Relaxed structures from a DFT study of Ca on Ru's site at the I1 stacking fault on (0001) in Ru (P63/mmc)

They can include metastable forms and reference structures, such as a clean host or a free molecule. Learned potentials proposed many of the starting structures, and made any amorphous part.

A guest at one site (CaRu131), relaxed in r2SCAN:
132
Lattice="8.1128 -4.6839 0 0 9.3679 0 -1.3521 0.7807 23.4827" pbc="T T T"
Ru 6.769 -3.908 2.098
Ru 2.71 -1.564 2.096
Ru 5.416 -1.565 2.096
Ru 1.358 0.777 2.118
Ru 4.061 0.777 2.096
Ru 6.767 0.777 2.103
Ru 0.008 3.118 2.098
Ru 2.711 3.118 2.094
Ru 5.413 3.119 2.099
Ru 1.357 5.462 2.099
Ru 4.063 5.461 2.103
Ru 0.007 7.803 2.094
Ru 4.063 -2.346 4.231
Ru 6.764 -2.344 4.239
Ru 2.712 -0.005 4.232
Ru 5.415 -0.004 4.231
Ru 1.357 2.342 4.234
Ru 4.063 2.34 4.242
Ru 6.764 2.336 4.231
Ru 0.005 4.684 4.23
Ru 2.711 4.684 4.231
Ru 5.411 4.68 4.23
Ru 1.357 7.021 4.242
Ru 0.003 9.363 4.234
Ru 6.757 -3.9 6.348
Ru 4.071 0.782 6.349
Ru -0.004 3.124 6.348
Ru 2.719 3.125 6.347
Ru 0.006 7.793 6.347
Ru 2.71 7.793 6.349
Ru 5.419 -1.567 6.371
Ru 1.358 0.777 6.367
Ru 6.766 0.777 6.369
Ru 5.407 3.116 6.371
Ru 1.357 5.469 6.371
Ru 4.062 5.462 6.369
Ru 2.743 -0.023 8.4
Ru 1.357 2.383 8.402
Ru -0.033 9.344 8.402
Ru 6.786 -2.357 8.496
Ru 4.06 -2.341 8.471
Ru 5.41 -0.004 8.471
Ru 4.037 2.328 8.496
Ru 6.764 2.341 8.47
Ru 0.007 4.681 8.469
Ru 2.707 4.681 8.47
Ru 5.415 4.68 8.469
Ru 1.354 7.049 8.496
Ru 5.409 -1.561 10.656
Ca 1.352 0.781 10.656
Ru 4.175 0.782 10.66
Ru 6.759 0.777 10.656
Ru 5.409 3.123 10.656
Ru -0.058 3.227 10.653
Ru 2.767 3.231 10.656
Ru 1.352 5.465 10.656
Ru 4.058 5.468 10.656
Ru 6.642 5.463 10.653
Ru -0.063 7.698 10.656
Ru 2.762 7.703 10.66
Ru 5.407 -3.119 12.842
Ru 4.031 -0.766 12.817
Ru 6.757 -0.781 12.842
Ru 5.403 1.566 12.844
Ru 1.35 3.88 12.816
Ru 4.053 3.904 12.843
Ru 6.78 3.917 12.816
Ru -0.002 6.248 12.843
Ru 2.698 6.248 12.844
Ru -0.039 1.584 12.913
Ru 2.738 1.586 12.911
Ru 1.348 8.546 12.911
Ru 5.398 -1.555 14.942
Ru 1.346 0.784 14.946
Ru 6.755 0.784 14.944
Ru 5.41 3.129 14.942
Ru 1.347 5.46 14.942
Ru 4.051 5.468 14.944
Ru 2.708 -1.563 14.964
Ru 4.06 0.778 14.964
Ru -0.006 3.136 14.964
Ru 2.699 3.136 14.966
Ru 6.746 5.463 14.964
Ru -0.015 7.805 14.966
Ru 5.402 -3.119 17.081
Ru 4.053 -0.779 17.074
Ru 6.754 -0.777 17.081
Ru -0.008 1.566 17.081
Ru 2.701 1.566 17.079
Ru 5.406 1.566 17.083
Ru 1.347 3.908 17.07
Ru 4.053 3.909 17.082
Ru 6.754 3.906 17.07
Ru -0.006 6.245 17.082
Ru 2.699 6.245 17.083
Ru 1.347 8.588 17.079
Ru 6.756 -3.9 19.216
Ru 2.697 -1.557 19.215
Ru 5.401 -1.557 19.217
Ru 1.346 0.784 19.195
Ru 4.049 0.785 19.215
Ru 6.754 0.784 19.21
Ru -0.005 3.125 19.216
Ru 2.697 3.126 19.219
Ru 5.404 3.126 19.214
Ru 1.347 5.467 19.214
Ru 4.05 5.468 19.21
Ru -0.007 7.811 19.219
Ru 5.407 -3.122 21.336
Ru 1.35 -0.778 21.34
Ru 4.055 -0.78 21.334
Ru 6.759 -0.78 21.336
Ru -0.001 1.562 21.344
Ru 2.701 1.562 21.34
Ru 5.407 1.562 21.339
Ru 1.351 3.904 21.333
Ru 4.054 3.904 21.336
Ru 6.76 3.904 21.333
Ru -0.002 6.247 21.336
Ru 2.703 6.247 21.339
Ru 2.706 -1.562 23.46
Ru 5.41 -1.562 23.461
Ru -1.349 0.78 23.456
Ru 1.353 0.78 23.452
Ru 4.058 0.78 23.46
Ru 0.002 3.12 23.456
Ru 2.705 3.122 23.462
Ru 5.411 3.122 23.459
Ru -1.351 5.463 23.457
Ru 1.354 5.463 23.459
Ru 4.058 5.464 23.457
Ru 0.001 7.806 23.462

A guest at one site (CaRu131), relaxed in r2SCAN:
132
Lattice="8.1128 -4.6839 0 0 9.3679 0 -1.3521 0.7807 23.4827" pbc="T T T"
Ru 6.77 -3.908 2.106
Ru 5.414 -1.564 2.092
Ru 1.358 0.774 2.1
Ru 4.062 0.777 2.105
Ru 6.766 0.777 2.092
Ru 0.005 3.12 2.099
Ru 2.713 3.121 2.1
Ru 5.416 3.119 2.091
Ru 1.361 5.459 2.106
Ru 4.063 5.462 2.091
Ru 0.006 7.802 2.091
Ru 2.711 7.801 2.091
Ru 6.757 -2.351 4.217
Ru 4.061 -2.346 4.23
Ru 2.72 -0.009 4.219
Ru 5.41 -0.001 4.239
Ru 4.073 2.333 4.219
Ru 6.766 2.339 4.23
Ru 0.006 4.692 4.217
Ru 2.71 4.692 4.217
Ru 5.419 4.683 4.239
Ru 1.358 7.018 4.239
Ru -0.004 9.359 4.217
Ru 1.359 2.338 4.25
Ru 1.356 0.744 6.305
Ru -0.021 3.135 6.302
Ru 2.738 3.138 6.305
Ru 6.785 -3.896 6.378
Ru 5.406 -1.56 6.357
Ru 4.044 0.788 6.378
Ru 6.758 0.782 6.357
Ru 5.421 3.124 6.357
Ru 1.358 5.441 6.378
Ru 4.07 5.466 6.356
Ru 0.005 7.794 6.356
Ru 2.71 7.795 6.357
Ru 4.061 -2.343 8.485
Ru 6.692 -2.345 8.48
Ru 2.744 -0.065 8.482
Ru 5.412 -0.002 8.475
Ru 4.132 2.34 8.482
Ru 6.764 2.339 8.485
Ru -0.032 4.745 8.48
Ru 2.746 4.748 8.48
Ru 5.413 4.681 8.476
Ru 1.357 7.024 8.476
Ru -0.035 9.3 8.48
Ca 1.355 2.34 8.598
Ru 6.799 -3.885 10.633
Ru 4.023 0.8 10.637
Ru 1.356 5.422 10.633
Ru 5.419 -1.536 10.673
Ru 6.745 0.759 10.673
Ru 5.397 3.145 10.674
Ru 4.068 5.445 10.672
Ru 0.023 7.806 10.672
Ru 2.679 7.806 10.674
Ru 1.348 0.663 10.776
Ru -0.096 3.178 10.778
Ru 2.804 3.185 10.776
Ru 5.408 -3.122 12.84
Ru 4.051 -0.775 12.839
Ru 6.743 -0.771 12.844
Ru -0.01 1.557 12.841
Ru 2.706 1.56 12.84
Ru 5.401 1.563 12.839
Ru 1.35 3.914 12.841
Ru 4.067 3.914 12.847
Ru 6.759 3.91 12.84
Ru -0.001 6.245 12.84
Ru 2.698 6.244 12.84
Ru 1.348 8.573 12.847
Ru 6.758 -3.898 14.938
Ru 5.401 -1.56 14.941
Ru 4.048 0.786 14.939
Ru 6.756 0.787 14.941
Ru 5.406 3.125 14.945
Ru 1.346 5.464 14.938
Ru 4.053 5.472 14.944
Ru -0.008 7.806 14.944
Ru 2.701 7.807 14.945
Ru 1.348 0.787 14.954
Ru -0.005 3.126 14.956
Ru 2.696 3.123 14.954
Ru 5.403 -3.12 17.08
Ru 4.052 -0.776 17.076
Ru 6.754 -0.777 17.069
Ru -0.009 1.564 17.076
Ru 2.701 1.563 17.079
Ru 5.403 1.563 17.076
Ru 1.345 3.91 17.076
Ru 4.051 3.908 17.068
Ru 6.754 3.909 17.076
Ru -0.005 6.248 17.08
Ru 2.696 6.249 17.076
Ru 1.345 8.589 17.068
Ru 6.754 -3.9 19.205
Ru 2.697 -1.557 19.208
Ru 5.403 -1.558 19.207
Ru 1.346 0.785 19.207
Ru 4.049 0.785 19.205
Ru 6.755 0.784 19.207
Ru -0.007 3.127 19.215
Ru 2.698 3.126 19.207
Ru 5.401 3.127 19.208
Ru 1.346 5.469 19.205
Ru 4.05 5.468 19.207
Ru -0.006 7.81 19.207
Ru 5.408 -3.122 21.334
Ru 1.35 -0.778 21.328
Ru 4.054 -0.779 21.331
Ru 6.76 -0.78 21.324
Ru -0.003 1.563 21.326
Ru 2.702 1.563 21.332
Ru 5.406 1.563 21.331
Ru 1.35 3.905 21.326
Ru 4.053 3.904 21.328
Ru 6.758 3.905 21.331
Ru -0.001 6.246 21.334
Ru 2.701 6.247 21.331
Ru 5.413 -1.563 23.449
Ru -1.349 0.782 23.448
Ru -1.348 5.462 23.449
Ru 1.352 5.462 23.448
Ru 2.706 -1.563 23.454
Ru 1.354 0.782 23.452
Ru 4.056 0.781 23.451
Ru 0.002 3.121 23.472
Ru 2.704 3.121 23.452
Ru 5.411 3.122 23.454
Ru 4.06 5.464 23.453
Ru 0.002 7.804 23.453

A guest at one site (CaRu131), relaxed in r2SCAN:
132
Lattice="8.1128 -4.6839 0 0 9.3679 0 -1.3521 0.7807 23.4827" pbc="T T T"
Ru 5.418 -1.567 2.096
Ru 1.359 0.777 2.111
Ru 4.077 0.784 2.08
Ru 6.768 0.776 2.091
Ru -0.006 3.127 2.08
Ru 2.725 3.126 2.078
Ru 5.412 3.117 2.096
Ru 1.359 5.465 2.096
Ru 4.064 5.46 2.091
Ru 6.754 5.468 2.08
Ru 0.007 7.787 2.078
Ru 2.711 7.787 2.08
Ru 1.359 2.386 4.15
Ru -0.035 9.34 4.15
Ru 6.781 -2.354 4.25
Ru 4.068 -2.345 4.23
Ru 2.751 -0.027 4.15
Ru 5.417 -0.009 4.23
Ru 4.046 2.331 4.25
Ru 6.76 2.338 4.228
Ru 0.009 4.687 4.229
Ru 2.707 4.687 4.228
Ru 5.41 4.675 4.229
Ru 1.356 7.04 4.25
Ru 5.413 -1.564 6.381
Ca 1.358 0.777 6.37
Ru 4.13 0.777 6.383
Ru 6.766 0.777 6.382
Ru 5.416 3.12 6.38
Ru -0.026 3.177 6.381
Ru 2.744 3.178 6.381
Ru 1.358 5.459 6.38
Ru 4.062 5.462 6.382
Ru 6.7 5.46 6.381
Ru -0.028 7.744 6.381
Ru 2.744 7.744 6.383
Ru 6.778 -2.352 8.482
Ru 4.071 -2.344 8.505
Ru 5.418 -0.011 8.505
Ru 4.046 2.333 8.482
Ru 6.756 2.338 8.504
Ru 0.008 4.69 8.504
Ru 2.705 4.69 8.504
Ru 5.407 4.674 8.504
Ru 1.355 7.039 8.482
Ru 2.74 -0.021 8.581
Ru 1.358 2.381 8.58
Ru -0.031 9.343 8.58
Ru 1.35 0.782 10.636
Ru 5.405 -1.559 10.668
Ru 4.068 0.775 10.686
Ru 6.761 0.781 10.674
Ru -0.001 3.138 10.686
Ru 2.706 3.14 10.687
Ru 5.411 3.125 10.665
Ru 1.352 5.461 10.665
Ru 4.056 5.464 10.674
Ru 6.746 5.458 10.686
Ru -0.014 7.797 10.687
Ru 2.715 7.799 10.686
Ru 5.404 -3.12 12.84
Ru 1.348 -0.778 12.844
Ru 4.053 -0.779 12.839
Ru 6.756 -0.778 12.84
Ru -0.005 1.564 12.845
Ru 2.7 1.563 12.844
Ru 5.405 1.565 12.841
Ru 1.349 3.906 12.839
Ru 4.055 3.905 12.84
Ru 6.757 3.905 12.839
Ru -0.003 6.246 12.84
Ru 2.699 6.246 12.841
Ru 6.756 -3.897 14.944
Ru 5.405 -1.559 14.942
Ru 1.345 0.785 14.937
Ru 4.05 0.786 14.944
Ru 6.754 0.784 14.943
Ru -0.007 3.124 14.944
Ru 2.699 3.125 14.946
Ru 5.403 3.126 14.94
Ru 1.347 5.468 14.94
Ru 4.05 5.468 14.943
Ru -0.005 7.81 14.946
Ru 2.697 7.81 14.944
Ru 5.402 -3.12 17.069
Ru 1.346 -0.776 17.071
Ru 4.051 -0.777 17.066
Ru 6.755 -0.777 17.069
Ru -0.004 1.564 17.078
Ru 2.697 1.564 17.071
Ru 5.404 1.564 17.069
Ru 1.346 3.907 17.066
Ru 4.05 3.907 17.069
Ru 6.755 3.907 17.066
Ru -0.007 6.249 17.069
Ru 2.7 6.248 17.069
Ru 6.756 -3.899 19.2
Ru 2.697 -1.557 19.202
Ru 5.401 -1.557 19.202
Ru 1.345 0.785 19.197
Ru 4.049 0.785 19.202
Ru 6.754 0.785 19.202
Ru -0.006 3.124 19.2
Ru 2.698 3.126 19.204
Ru 5.402 3.126 19.199
Ru 1.346 5.469 19.199
Ru 4.049 5.468 19.202
Ru -0.006 7.81 19.204
Ru 5.407 -3.122 21.321
Ru 1.349 -0.778 21.323
Ru 4.055 -0.78 21.323
Ru 6.76 -0.78 21.321
Ru -0.001 1.562 21.34
Ru 2.7 1.563 21.323
Ru 5.407 1.562 21.326
Ru 1.35 3.903 21.321
Ru 4.053 3.905 21.324
Ru 6.76 3.905 21.321
Ru -0.003 6.247 21.324
Ru 2.703 6.246 21.326
Ru 2.708 -1.563 23.446
Ru 4.06 0.779 23.446
Ru 5.409 3.12 23.445
Ru -1.351 5.466 23.446
Ru 1.355 5.466 23.445
Ru 4.056 5.463 23.446
Ru 5.412 -1.563 23.453
Ru 1.355 0.779 23.451
Ru 0.002 3.123 23.452
Ru 2.706 3.12 23.454
Ru 6.761 5.463 23.452
Ru 0.003 7.806 23.454

A guest at one site (CaRu131), relaxed in r2SCAN:
132
Lattice="8.1128 -4.6839 0 0 9.3679 0 -1.3521 0.7807 23.4827" pbc="T T T"
Ru 5.416 -1.565 2.107
Ca 1.358 0.777 2.118
Ru 4.137 0.777 2.109
Ru 6.768 0.776 2.107
Ru 5.417 3.119 2.106
Ru -0.028 3.181 2.107
Ru 2.75 3.182 2.108
Ru 1.36 5.459 2.106
Ru 4.064 5.461 2.107
Ru 6.696 5.46 2.107
Ru -0.029 7.737 2.108
Ru 2.748 7.739 2.109
Ru 6.783 -2.355 4.243
Ru 4.045 2.33 4.243
Ru 1.357 7.042 4.243
Ru 4.069 -2.345 4.268
Ru 2.751 -0.027 4.344
Ru 5.417 -0.009 4.268
Ru 6.761 2.338 4.267
Ru 1.361 2.386 4.342
Ru 0.01 4.685 4.267
Ru 2.707 4.686 4.267
Ru 5.413 4.674 4.267
Ru -0.034 9.338 4.342
Ru 6.755 -3.897 6.408
Ru 5.419 -1.568 6.39
Ru 1.358 0.777 6.385
Ru 4.075 0.787 6.41
Ru 6.767 0.777 6.397
Ru -0.008 3.124 6.408
Ru 2.724 3.124 6.412
Ru 5.41 3.117 6.389
Ru 1.358 5.466 6.389
Ru 4.063 5.461 6.397
Ru 0.009 7.789 6.412
Ru 2.708 7.788 6.41
Ru 4.063 -2.344 8.502
Ru 6.765 -2.345 8.497
Ru 2.709 -0.003 8.499
Ru 5.414 -0.004 8.502
Ru 1.356 2.343 8.5
Ru 4.061 2.341 8.495
Ru 6.763 2.338 8.501
Ru 0.005 4.684 8.502
Ru 2.709 4.684 8.501
Ru 5.411 4.68 8.502
Ru 1.356 7.023 8.495
Ru 0.001 9.364 8.5
Ru 1.356 0.778 10.644
Ru 2.704 -1.557 10.67
Ru 5.41 -1.562 10.671
Ru 4.053 0.779 10.67
Ru 6.763 0.78 10.661
Ru 0.003 3.127 10.671
Ru 2.702 3.123 10.675
Ru 5.409 3.126 10.666
Ru 1.349 5.462 10.666
Ru 4.059 5.463 10.661
Ru 6.758 5.46 10.671
Ru -0.001 7.809 10.675
Ru 5.405 -3.121 12.829
Ru 1.346 -0.778 12.83
Ru 4.053 -0.779 12.827
Ru 6.757 -0.778 12.829
Ru -0.002 1.562 12.835
Ru 2.699 1.565 12.83
Ru 5.404 1.563 12.829
Ru 1.35 3.906 12.828
Ru 4.051 3.906 12.829
Ru 6.757 3.904 12.828
Ru -0.005 6.249 12.829
Ru 2.701 6.249 12.829
Ru 6.757 -3.898 14.927
Ru 2.697 -1.558 14.93
Ru 5.403 -1.558 14.932
Ru 1.344 0.785 14.925
Ru 4.05 0.785 14.93
Ru 6.754 0.784 14.929
Ru -0.006 3.123 14.927
Ru 2.698 3.125 14.933
Ru 5.403 3.125 14.928
Ru 1.347 5.469 14.928
Ru 4.05 5.468 14.929
Ru -0.005 7.811 14.933
Ru 5.404 -3.119 17.053
Ru 1.344 -0.775 17.054
Ru 4.051 -0.777 17.053
Ru 6.755 -0.778 17.053
Ru -0.005 1.564 17.076
Ru 2.696 1.565 17.054
Ru 5.403 1.564 17.059
Ru 1.345 3.906 17.051
Ru 4.049 3.907 17.055
Ru 6.755 3.908 17.051
Ru 2.699 6.249 17.059
Ru -0.007 6.25 17.055
Ru 2.698 -1.558 19.188
Ru 5.401 -1.557 19.198
Ru 1.347 0.783 19.192
Ru 4.051 0.784 19.188
Ru 6.753 0.787 19.188
Ru -0.007 3.129 19.193
Ru 2.697 3.126 19.199
Ru 5.4 3.125 19.187
Ru 1.346 5.471 19.187
Ru 4.047 5.468 19.188
Ru 6.752 5.468 19.193
Ru -0.006 7.811 19.199
Ru 5.394 -3.115 21.304
Ru 4.057 -0.781 21.324
Ru 6.747 -0.772 21.304
Ru -0.003 1.563 21.33
Ru 2.714 1.571 21.303
Ru 5.406 1.562 21.318
Ru 1.363 3.911 21.302
Ru 4.05 3.903 21.323
Ru 6.759 3.89 21.302
Ru 2.702 6.247 21.318
Ru -0.002 6.251 21.323
Ru 1.349 8.575 21.303
Ru 2.712 -1.562 23.441
Ru 1.391 0.758 23.368
Ru 4.061 0.774 23.441
Ru 5.404 3.121 23.441
Ru 0.003 3.166 23.37
Ru 6.725 5.44 23.37
Ru -1.348 5.47 23.441
Ru 1.351 5.47 23.441
Ru 4.054 5.458 23.441
Ru 5.427 -1.572 23.464
Ru 2.689 3.112 23.465
Ru 0.002 7.825 23.465

A guest at one site (CaRu131), relaxed in r2SCAN:
132
Lattice="8.1128 -4.6839 0 0 9.3679 0 -1.3521 0.7807 23.4827" pbc="T T T"
Ru 2.696 -1.556 2.103
Ru 5.409 -1.566 2.127
Ru 4.067 0.783 2.127
Ru 6.771 0.771 2.128
Ru 0.007 3.101 2.103
Ru 2.718 3.119 2.128
Ru 5.431 3.128 2.103
Ru 1.355 5.455 2.127
Ru 4.061 5.467 2.127
Ru 6.727 -3.884 2.206
Ru 1.399 0.802 2.204
Ru 0.005 7.755 2.204
Ru 0.006 -0.004 4.246
Ru 4.059 -2.344 4.259
Ru 6.767 -2.331 4.277
Ru 2.724 -0.011 4.277
Ru 5.414 -0.003 4.263
Ru 4.066 2.34 4.258
Ru 6.753 2.331 4.278
Ru 1.358 2.354 4.278
Ru 0.006 4.676 4.258
Ru 2.709 4.681 4.263
Ru 5.402 4.673 4.277
Ru 1.371 7.014 4.277
Ru 6.765 -3.906 6.392
Ru 2.711 -1.565 6.389
Ru 5.413 -1.563 6.395
Ru 1.36 0.778 6.39
Ru 4.065 0.778 6.396
Ru 6.765 0.775 6.396
Ru 0.006 3.119 6.387
Ru 2.712 3.122 6.396
Ru 5.414 3.12 6.387
Ru 1.359 5.459 6.396
Ru 4.06 5.462 6.395
Ru 0.006 7.802 6.39
Ru 4.06 -2.344 8.498
Ru 6.766 -2.346 8.498
Ru 0.004 -0.002 8.48
Ru 2.707 -0.001 8.497
Ru 5.413 -0.003 8.495
Ru 1.355 2.339 8.498
Ru 4.062 2.34 8.497
Ru 6.764 2.341 8.498
Ru 0.004 4.68 8.497
Ru 2.709 4.682 8.495
Ru 5.415 4.681 8.498
Ru 1.355 7.024 8.497
Ru 6.759 -3.902 10.674
Ru 2.707 -1.563 10.657
Ru 5.406 -1.565 10.659
Ru 1.354 0.787 10.662
Ru 4.054 0.782 10.66
Ru 6.762 0.787 10.659
Ru 0.004 3.121 10.658
Ru 2.699 3.119 10.659
Ru 5.412 3.12 10.658
Ru 1.35 5.466 10.66
Ru 4.059 5.469 10.659
Ru -0.005 7.802 10.662
Ru 5.408 -3.122 12.82
Ru 1.348 -0.778 12.823
Ru 4.053 -0.778 12.823
Ru 6.758 -0.777 12.825
Ru -0.004 1.563 12.82
Ru 2.7 1.562 12.822
Ru 5.404 1.563 12.823
Ru 1.349 3.906 12.823
Ru 4.052 3.904 12.825
Ru 6.757 3.905 12.82
Ru -0.003 6.249 12.822
Ru 2.7 6.247 12.823
Ru 6.756 -3.9 14.94
Ru 2.697 -1.557 14.922
Ru 5.404 -1.559 14.919
Ru 1.345 0.783 14.922
Ru 4.051 0.784 14.926
Ru 6.755 0.783 14.923
Ru -0.007 3.125 14.92
Ru 2.7 3.126 14.923
Ru 5.403 3.128 14.92
Ru 1.347 5.467 14.926
Ru 4.053 5.467 14.919
Ru -0.006 7.812 14.922
Ru 4.05 -0.777 17.049
Ru 2.7 1.565 17.049
Ru 5.402 1.562 17.049
Ru 1.348 3.908 17.049
Ru -0.006 6.247 17.049
Ru 2.698 6.249 17.049
Ru 5.401 -3.118 17.055
Ru 1.346 -0.777 17.058
Ru 6.755 -0.779 17.059
Ru -0.002 1.566 17.055
Ru 4.052 3.907 17.059
Ru 6.755 3.903 17.055
Ru 6.754 -3.899 19.203
Ru 2.693 -1.555 19.195
Ru 5.402 -1.542 19.175
Ru 1.359 0.776 19.175
Ru 4.049 0.785 19.187
Ru 6.754 0.78 19.195
Ru -0.007 3.142 19.174
Ru 2.701 3.129 19.195
Ru 5.388 3.119 19.174
Ru 1.344 5.469 19.187
Ru 4.036 5.46 19.175
Ru 0.007 7.803 19.175
Ru 5.37 -3.1 21.24
Ru 0.034 1.588 21.239
Ru 6.755 3.86 21.239
Ru 1.333 -0.77 21.338
Ru 4.047 -0.778 21.314
Ru 6.76 -0.798 21.338
Ru 2.705 1.568 21.314
Ru 5.408 1.556 21.313
Ru 1.356 3.907 21.313
Ru 4.071 3.913 21.338
Ru -0.005 6.241 21.314
Ru 2.697 6.252 21.314
Ru 2.706 -1.562 23.461
Ru 5.374 -1.501 23.459
Ca -1.35 0.779 23.47
Ru 1.424 0.781 23.462
Ru 4.058 0.78 23.462
Ru 2.704 3.121 23.461
Ru 5.374 3.06 23.462
Ru 0.037 3.184 23.462
Ru -1.351 5.465 23.461
Ru 1.354 5.464 23.462
Ru 3.987 5.464 23.459
Ru 0.035 7.744 23.462
